Relaxed structures: R-3c LaAlO3(01-12) on Fd-3m MgIn2S4(100)

2 cells of LaAlO3(01-12) on 1 of MgIn2S4(100), with [20-2-1] along [011]; the film is strained by +0.8% and +0.6% in the plane and −0.4% along its normal. The learned potential PET-MAD placed the film on the substrate, for up to three pairs of terminations. DFT then relaxed up to 6 Å on each side of the interface, with the rest of the substrate held and the rest of the film rigid, and the same atoms of each slab alone.

The interface (20 Al, 14 In, 20 La, 7 Mg, 60 O and 28 S atoms), relaxed in r2SCAN+rVV10:
149
Lattice="7.6116 0 0 0 7.6116 0 0 0 51.84" pbc="T T F"
S 5.643 0.516 6.792
S 2.024 3.241 7.239
In 3.841 1.773 7.564
Mg 6.57 0.063 8.93
In 1.961 3.844 9.681
S 3.935 5.583 9.682
S 7.596 5.63 9.936
S 7.507 2.088 10.044
S 3.897 1.944 10.098
In 5.653 3.881 10.296
Mg 3.842 7.392 11.338
S 1.859 3.844 12.426
In 0.074 1.936 12.627
In 0.106 5.737 12.62
S 1.84 0.024 12.708
S 5.882 7.595 12.702
S 5.902 3.853 12.772
Mg 3.806 3.806 13.978
In 1.903 0 15.324
In 5.709 0 15.324
S 0 1.8 15.251
S 0 5.811 15.251
S 3.806 1.8 15.397
S 3.806 5.811 15.397
Mg 0 3.806 16.669
S 2.006 0 17.942
S 5.606 0 17.942
In 3.806 1.903 18.015
In 3.806 5.709 18.015
S 2.006 3.806 18.088
S 5.606 3.806 18.088
Mg 0 0 19.361
S 3.812 1.985 20.624
S 0.021 5.539 20.639
In 1.904 3.724 20.712
In 5.733 3.732 20.698
S 3.803 5.549 20.668
S 0.017 1.955 20.873
Mg 3.758 0.003 22.04
In 0.049 5.784 23.157
S 5.927 3.805 23.328
S 1.812 3.831 23.392
S 5.77 7.555 23.393
S 1.787 0.007 23.522
In 7.546 1.809 23.649
Mg 4.009 4.219 24.709
S 3.594 1.923 25.656
S 7.599 5.853 25.744
O 0.01 1.595 25.967
O 3.511 5.4 26.157
In 1.628 0.11 26.296
La 5.354 7.441 26.352
La 1.509 3.655 26.477
O 3.244 7.472 27.819
Al 3.53 5.494 28.039
O 1.605 1.842 28.099
Al 7.292 1.752 28.133
O 7.238 3.64 28.086
O 5.418 5.77 28.122
O 5.412 1.523 28.182
Al 3.534 1.784 28.164
Al 7.282 5.541 28.216
O 7.448 7.461 28.166
O 3.536 3.628 28.332
O 1.583 5.392 28.262
O 3.452 1.56 30.002
O 7.384 1.816 30.013
La 5.41 3.65 29.953
O 7.218 5.471 30.043
O 3.601 5.717 29.979
La 1.625 7.426 29.968
La 1.598 3.635 30.055
La 5.436 7.44 30.076
O 5.417 1.823 31.802
O 3.45 3.641 31.762
O 1.617 5.613 31.793
O 7.253 7.447 31.82
Al 3.525 1.729 31.895
Al 7.317 1.739 31.898
Al 7.328 5.542 31.912
Al 3.515 5.551 31.882
O 1.614 1.669 32.009
O 7.395 3.639 31.988
O 5.42 5.475 32.009
O 3.589 7.445 31.988
O 7.213 1.645 33.778
O 3.634 1.823 33.776
La 1.62 3.64 33.777
La 5.427 3.637 33.777
O 3.408 5.45 33.778
O 7.439 5.629 33.776
La 1.621 7.442 33.777
La 5.426 7.445 33.777
O 1.623 1.802 35.547
O 5.429 5.608 35.547
O 7.261 3.634 35.567
O 3.456 7.44 35.567
Al 3.525 1.73 35.66
Al 7.331 1.73 35.66
Al 3.526 5.536 35.66
Al 7.331 5.536 35.66
O 5.427 1.662 35.773
O 3.596 3.632 35.753
O 1.622 5.468 35.773
O 7.402 7.438 35.753
O 3.415 1.637 37.542
O 7.447 1.816 37.541
La 1.628 3.629 37.541
La 5.433 3.632 37.542
O 7.221 5.443 37.542
O 3.641 5.622 37.541
La 1.627 7.438 37.542
La 5.434 7.435 37.541
O 5.436 1.795 39.311
O 3.463 3.627 39.332
O 1.63 5.601 39.311
O 7.269 7.432 39.332
Al 3.533 1.723 39.425
Al 7.338 1.723 39.424
Al 3.532 5.529 39.424
Al 7.339 5.529 39.425
O 1.629 1.655 39.538
O 7.409 3.625 39.518
O 5.435 5.461 39.538
O 3.603 7.431 39.518
O 3.667 1.842 41.239
O 7.473 5.648 41.239
La 1.639 3.623 41.263
La 5.445 7.429 41.263
O 7.215 1.62 41.366
La 5.455 3.634 41.396
O 3.41 5.426 41.366
La 1.649 7.439 41.396
Al 3.559 1.742 42.999
Al 7.364 5.548 42.999
O 1.683 1.769 43.074
O 7.368 3.676 43.089
O 5.489 5.575 43.074
O 3.562 7.481 43.089
O 5.366 1.62 43.33
Al 7.268 1.65 43.318
O 3.457 3.554 43.319
O 1.56 5.426 43.33
Al 3.462 5.455 43.318
O 7.262 7.36 43.319
La 1.444 3.431 44.832
La 5.249 7.237 44.832
O 7.57 1.938 45.102
O 3.764 5.744 45.102

The strained slab of R-3c LaAlO3(01-12) alone (20 Al, 20 La and 60 O atoms), relaxed in r2SCAN+rVV10:
100
Lattice="7.6116 0 0 0 7.6116 0 0 0 32" pbc="T T F"
O 7.068 1.498 6.547
O 3.262 5.304 6.547
La 1.758 3.792 6.827
La 5.564 7.598 6.827
O 1.691 1.841 8.301
Al 7.377 1.792 8.325
O 7.407 3.719 8.317
Al 3.571 5.598 8.325
O 5.497 5.647 8.301
O 3.601 7.524 8.317
O 5.374 1.702 8.594
O 3.495 3.596 8.578
O 1.568 5.508 8.594
O 7.301 7.402 8.578
Al 3.499 1.726 8.654
Al 7.305 5.532 8.654
O 7.46 1.851 10.28
La 5.405 3.634 10.254
O 3.654 5.657 10.28
La 1.599 7.44 10.255
O 3.374 1.614 10.415
La 1.611 3.647 10.387
O 7.18 5.42 10.415
La 5.417 7.453 10.387
O 5.428 1.811 12.096
O 3.458 3.645 12.126
O 1.622 5.617 12.096
O 7.264 7.451 12.126
Al 7.33 1.742 12.214
Al 3.524 5.548 12.214
O 1.613 1.668 12.346
Al 3.514 1.733 12.253
O 7.393 3.638 12.325
O 5.418 5.474 12.346
Al 7.32 5.539 12.253
O 3.587 7.444 12.325
O 7.212 1.643 14.115
O 3.632 1.822 14.114
La 1.618 3.638 14.114
La 5.425 3.636 14.114
O 3.406 5.449 14.115
O 7.438 5.628 14.114
La 1.619 7.441 14.114
La 5.424 7.444 14.114
O 1.621 1.801 15.884
O 7.26 3.633 15.904
O 5.427 5.607 15.884
O 3.454 7.438 15.904
Al 3.524 1.729 15.997
Al 7.33 1.729 15.997
Al 3.524 5.535 15.997
Al 7.329 5.535 15.997
O 5.426 1.661 16.11
O 3.595 3.631 16.09
O 1.62 5.467 16.11
O 7.4 7.437 16.09
O 3.413 1.636 17.879
O 7.445 1.815 17.878
La 1.627 3.628 17.878
La 5.431 3.631 17.879
O 7.219 5.442 17.879
O 3.639 5.621 17.878
La 1.625 7.437 17.879
La 5.433 7.434 17.878
O 5.434 1.794 19.648
O 1.628 5.599 19.648
O 3.461 3.625 19.669
O 7.267 7.431 19.669
Al 3.531 1.722 19.762
Al 7.337 1.722 19.761
Al 3.531 5.528 19.761
Al 7.337 5.528 19.762
O 1.627 1.654 19.875
O 7.407 3.624 19.855
O 5.433 5.46 19.875
O 3.602 7.43 19.855
O 3.665 1.841 21.576
La 1.638 3.622 21.6
O 7.471 5.647 21.576
La 5.444 7.428 21.6
O 7.214 1.619 21.703
La 5.453 3.633 21.733
O 3.408 5.425 21.703
La 1.648 7.438 21.733
Al 3.557 1.741 23.336
Al 7.363 5.546 23.336
O 1.681 1.768 23.411
O 7.366 3.675 23.426
O 5.487 5.574 23.411
O 3.56 7.48 23.426
O 5.365 1.619 23.667
Al 7.266 1.648 23.655
O 3.455 3.553 23.656
O 1.559 5.425 23.667
Al 3.461 5.454 23.655
O 7.261 7.359 23.656
La 1.442 3.43 25.169
La 5.248 7.235 25.169
O 7.568 1.937 25.439
O 3.762 5.743 25.439
